Relaxed structures: R-3c PrAlO3(10-14) on I-42d CuGaS2(110)

2 cells of PrAlO3(10-14) on 2 of CuGaS2(110), with [20-2-1] along [1-10]; the film is strained by −0.2% and −1.9% in the plane and +0.4% along its normal. The learned potential PET-MAD placed the film on the substrate, for up to three pairs of terminations. DFT then relaxed up to 6 Å on each side of the interface, with the rest of the substrate held and the rest of the film rigid, and the same atoms of each slab alone.

The interface (28 Al, 24 Cu, 24 Ga, 84 O, 28 Pr and 48 S atoms), relaxed in r2SCAN+rVV10:
236
Lattice="4.3727 6.0972 0 -8.5019 6.0972 0 0 0 56" pbc="T T F"
S -3.189 2.337 7.512
S -5.254 8.434 7.512
S -7.486 5.406 7.836
S -1.048 5.406 7.836
Cu -1.369 3.237 8.365
Ga -5.573 6.471 8.357
Ga 0.864 6.471 8.357
Cu -3.434 9.334 8.365
Cu -6.149 8.968 9.533
Cu 0.289 8.968 9.533
S 0.088 2.283 9.744
S -4.242 5.25 9.711
S 2.195 5.25 9.711
Ga -2.126 6.092 9.709
Ga 4.312 6.092 9.709
S -1.976 8.38 9.744
S -3.174 2.287 11.578
Ga -1.013 3.061 11.588
S -7.455 5.346 11.595
S -1.018 5.346 11.595
Cu -5.294 6.093 11.573
Cu 1.143 6.093 11.573
S -5.239 8.384 11.578
Ga -3.078 9.158 11.588
Cu 0 0 13.464
S 0.029 2.285 13.466
Ga -4.251 3.049 13.464
Ga 2.186 3.049 13.464
S -4.22 5.337 13.462
S 2.218 5.337 13.462
Cu -2.065 6.097 13.464
S -2.035 8.382 13.466
S -3.187 2.288 15.341
Cu -1.032 3.049 15.339
S -1.003 5.334 15.338
Ga -5.283 6.097 15.339
Ga 1.154 6.097 15.339
S -5.252 8.385 15.341
Cu -3.097 9.146 15.339
S -3.067 11.431 15.338
Ga 0 0 17.215
S 0.031 2.288 17.213
Cu -4.251 3.049 17.215
Cu 2.186 3.049 17.215
S -4.221 5.334 17.217
S 2.216 5.334 17.217
Ga -2.065 6.097 17.215
S -2.033 8.385 17.213
Ga -1.032 3.049 19.091
S -7.438 5.337 19.093
S -1.001 5.337 19.093
Cu -5.283 6.097 19.091
Cu 1.154 6.097 19.091
S -5.254 8.382 19.089
S 1.183 8.382 19.089
Ga -3.097 9.146 19.091
Cu 0 0 20.967
S 0.029 2.285 20.969
Ga -4.251 3.049 20.967
Ga 2.186 3.049 20.967
S -4.22 5.337 20.965
S 2.218 5.337 20.965
Cu -2.065 6.097 20.967
S -2.035 8.382 20.969
S -3.187 2.288 22.844
Cu -1.032 3.049 22.843
S -1.003 5.334 22.841
Ga -5.283 6.097 22.843
Ga 1.154 6.097 22.843
S -5.252 8.385 22.844
Cu -3.097 9.146 22.843
S -3.067 11.431 22.841
Cu -4.36 3.127 24.633
S 0.112 2.255 24.651
S 2.265 5.256 24.669
Ga -2.08 6.122 24.699
S -2.105 8.403 24.743
Ga -4.104 12.164 24.739
S -4.249 5.394 24.755
Cu -6.209 9.049 24.892
Ga -1.096 2.999 26.41
S 1.155 8.353 26.401
S -0.964 5.29 26.532
Cu 1.167 6.09 26.451
S -7.381 5.349 26.616
Cu -5.224 6.129 26.734
Ga -3.097 9.171 26.686
S -5.289 8.444 26.945
Cu -2.398 6.163 28.02
S -0.12 2.233 28.31
Ga -4.036 2.911 28.396
Ga 1.704 3.579 28.429
S 2.267 5.71 28.398
S -1.877 8.322 28.43
S -4.26 5.116 28.534
Cu -8.353 6.003 28.611
O -3.171 2.295 30.018
O -7.293 5.238 30.161
O 1.132 3.804 30.32
O -3.34 7.01 30.514
Pr 1.22 6.077 31.113
Pr -0.981 2.988 31.15
Pr -5.257 6.025 31.199
Pr -3.036 9.132 31.193
Al -4.107 2.946 31.448
O -0.866 7.533 31.384
O -7.321 7.578 31.439
O -5.105 10.551 31.425
Al -3.963 12.062 31.425
O -3.063 4.519 31.465
Al -2.131 6.15 31.495
Al -6.312 9.147 31.559
O -0.717 5.13 32.282
O 3.18 6.909 32.259
O -1.048 9.941 32.361
O -5.019 8.192 32.459
O -3.227 2.314 32.853
O -7.507 5.404 32.921
O 1.397 3.669 32.989
O -2.798 6.676 33.056
O -0.903 2.954 33.928
Al -2.043 1.472 33.973
Al -6.301 4.528 34.003
Pr -3.078 4.493 34.039
Al 0.158 4.51 33.986
O -5.144 5.993 33.992
O 1.204 6.074 34.029
Al -4.081 7.546 34.015
Pr -7.309 7.555 34.047
O -3.043 9.122 34.039
Pr -0.859 7.558 34.054
Pr -5.118 10.588 34.058
O -1.069 5.302 35.173
O 3.501 6.699 35.164
O -5.314 8.353 35.207
O -0.755 9.739 35.187
O -2.926 2.216 35.479
O 1.097 3.877 35.524
O -7.18 5.259 35.502
O -3.15 6.935 35.549
Al -4.151 2.996 36.69
Pr -0.939 2.999 36.691
O -3.145 4.573 36.721
Al -8.402 6.045 36.69
Pr -5.19 6.047 36.691
Al -1.965 6.045 36.69
Pr 1.257 6.042 36.69
O -0.785 7.516 36.657
O -7.396 7.622 36.721
Al -6.216 9.094 36.69
Pr -2.994 9.091 36.69
O -5.036 10.565 36.657
O -0.885 5.202 37.942
O 3.29 6.758 37.945
O -5.136 8.251 37.942
O -0.961 9.807 37.945
O -3.091 2.332 38.098
O 1.356 3.821 38.1
O -7.342 5.38 38.098
O -2.894 6.87 38.1
O -0.832 2.961 39.321
O -5.083 6.01 39.321
Al -2.013 1.49 39.353
Al -6.264 4.539 39.353
Pr -3.041 4.536 39.353
Al 0.174 4.539 39.353
O 1.18 6.116 39.384
Pr -7.292 7.585 39.353
Al -4.077 7.587 39.353
Pr -0.865 7.59 39.354
O -3.071 9.165 39.384
Pr -5.115 10.639 39.354
O -1.008 5.252 40.608
O 3.44 6.745 40.605
O -5.259 8.301 40.608
O -0.811 9.794 40.605
O -2.942 2.315 40.763
O 1.234 3.875 40.761
O -7.193 5.364 40.763
O -3.017 6.923 40.761
Al -4.124 3.033 42.016
Pr -0.912 3.036 42.018
O -3.118 4.61 42.048
Al -8.375 6.082 42.016
Pr -5.163 6.084 42.018
Al -1.939 6.082 42.016
Pr 1.284 6.079 42.016
O -0.758 7.553 41.984
O -7.369 7.659 42.048
Al -6.19 9.13 42.016
Pr -2.967 9.127 42.016
O -5.009 10.601 41.984
O -0.794 5.223 43.225
O 3.297 6.857 43.229
O -5.045 8.271 43.225
O -0.954 9.905 43.229
O -3.131 2.363 43.483
O 1.381 3.783 43.482
O -7.383 5.412 43.483
O -2.87 6.832 43.482
Al -2 1.513 44.711
O -0.861 3.007 44.687
Al -6.251 4.561 44.711
Pr -3.031 4.562 44.681
Al 0.196 4.558 44.712
O -5.112 6.055 44.687
O 1.244 6.112 44.731
Pr -7.282 7.611 44.681
Al -4.055 7.606 44.712
Pr -0.839 7.609 44.69
O -3.007 9.161 44.731
Pr -5.09 10.657 44.69
O -0.823 0.657 45.811
O -5.074 3.706 45.811
O -1.009 5.376 45.811
O -5.26 8.424 45.811
O -2.955 2.241 46.29
O 1.18 3.868 46.287
O -7.206 5.289 46.29
O -3.071 6.917 46.287
Al -0.026 0.108 47.319
Al -4.277 3.156 47.319
Al -1.773 5.967 47.319
Al -6.024 9.015 47.319
O -0.822 7.602 47.442
O -5.073 10.65 47.442
Pr -0.894 3.039 47.479
O -3.039 4.576 47.472
Pr -5.144 6.088 47.479
Pr 1.286 6.093 47.466
O -7.29 7.625 47.472
Pr -2.965 9.142 47.466
O -1.208 0.939 48.433
O -5.459 3.988 48.433
O -0.596 5.13 48.434
O -4.847 8.178 48.434

The strained slab of R-3c PrAlO3(10-14) alone (28 Al, 84 O and 28 Pr atoms), relaxed in r2SCAN+rVV10:
140
Lattice="4.3727 6.0972 0 -8.5019 6.0972 0 0 0 32" pbc="T T F"
O -2.827 2.027 6.958
O 0.937 3.929 6.959
O -7.078 5.076 6.958
O -3.314 6.978 6.959
Pr -0.948 2.968 7.943
Pr -5.199 6.017 7.943
Pr 1.232 6.021 7.93
O -0.872 7.533 7.94
Pr -3.019 9.07 7.93
O -5.122 10.582 7.94
O -3.092 4.509 7.977
O -7.343 7.558 7.977
Al 2.11 3.097 8.054
Al -2.141 6.146 8.054
Al 0.368 8.95 8.053
Al -3.883 11.999 8.052
O -0.821 5.18 9.06
O 3.271 6.829 9.06
O -5.072 8.229 9.06
O -0.98 9.878 9.06
O -3.234 2.324 9.584
O 1.373 3.674 9.585
O -7.485 5.373 9.584
O -2.878 6.723 9.585
O -0.898 2.946 10.611
O -5.148 5.995 10.611
Pr -3.078 4.499 10.668
Al 0.146 4.504 10.655
O 1.195 6.061 10.669
Pr -7.329 7.548 10.668
Pr -0.884 7.546 10.679
Al -4.105 7.553 10.655
Al 2.338 7.553 10.655
O -3.056 9.11 10.669
Pr -5.135 10.594 10.679
Al -1.913 10.601 10.655
O -1.07 5.291 11.845
O 3.494 6.683 11.843
O -5.321 8.34 11.845
O -0.757 9.732 11.843
O -2.922 2.197 12.152
O 1.109 3.868 12.158
O -7.173 5.245 12.152
O -3.142 6.917 12.158
Al -4.155 2.987 13.337
Pr -0.943 2.99 13.338
Al -8.406 6.036 13.337
Pr -5.194 6.038 13.338
Al -1.97 6.036 13.337
Pr 1.253 6.033 13.337
O -0.789 7.507 13.305
Al -6.221 9.085 13.337
Pr -2.998 9.082 13.337
O -5.04 10.556 13.305
O -3.149 4.564 13.368
O -7.4 7.613 13.368
O -0.889 5.194 14.589
O 3.286 6.749 14.592
O -5.14 8.242 14.589
O -0.965 9.798 14.592
O -3.096 2.323 14.745
O 1.352 3.812 14.747
O -7.347 5.371 14.745
O -2.899 6.861 14.747
Al -2.017 1.482 16
O -0.837 2.952 15.968
Al -6.268 4.53 16
Pr -3.046 4.527 16
Al 0.17 4.53 16
O -5.088 6.001 15.968
O 1.176 6.107 16.032
Pr -7.297 7.576 16
Al -4.081 7.579 16
Pr -0.869 7.581 16.002
O -3.075 9.156 16.032
Pr -5.12 10.63 16.002
O -1.013 5.243 17.256
O 3.436 6.736 17.252
O -5.264 8.292 17.256
O -0.815 9.785 17.252
O -2.947 2.306 17.41
O 1.229 3.866 17.408
O -7.197 5.355 17.41
O -3.022 6.914 17.408
O -0.763 7.544 18.631
O -5.013 10.592 18.631
Al -4.129 3.024 18.663
Pr -0.917 3.027 18.665
O -3.123 4.601 18.695
Al -8.38 6.073 18.663
Pr -5.168 6.075 18.665
Al -1.943 6.073 18.663
Pr 1.279 6.07 18.664
O -7.374 7.65 18.695
Al -6.194 9.121 18.663
Pr -2.972 9.119 18.664
O -0.798 5.214 19.873
O 3.292 6.848 19.876
O -5.049 8.262 19.873
O -0.958 9.896 19.876
O -3.136 2.354 20.131
O 1.376 3.774 20.129
O -7.387 5.403 20.131
O -2.875 6.823 20.129
O -0.866 2.998 21.334
Pr -3.035 4.554 21.328
O -5.117 6.046 21.334
Pr -7.286 7.602 21.328
Pr -0.843 7.6 21.337
Pr -5.094 10.648 21.337
Al -2.004 1.504 21.358
Al 0.191 4.549 21.359
Al -6.255 4.553 21.358
O 1.24 6.104 21.378
Al -4.06 7.598 21.359
O -3.011 9.152 21.378
O -0.827 0.648 22.458
O -5.078 3.697 22.458
O -1.013 5.367 22.458
O -5.264 8.415 22.458
O -2.959 2.232 22.937
O 1.176 3.859 22.934
O -7.21 5.28 22.937
O -3.075 6.908 22.934
Al -0.031 0.099 23.967
Al -4.282 3.147 23.967
Al -1.778 5.958 23.966
Al -6.029 9.007 23.966
Pr -0.898 3.03 24.126
O -3.043 4.567 24.119
Pr -5.149 6.079 24.126
Pr 1.281 6.084 24.113
O -7.294 7.616 24.119
O -0.827 7.593 24.089
Pr -2.97 9.133 24.113
O -5.078 10.641 24.089
O -1.213 0.93 25.08
O -5.464 3.979 25.08
O -0.601 5.121 25.081
O -4.851 8.17 25.081
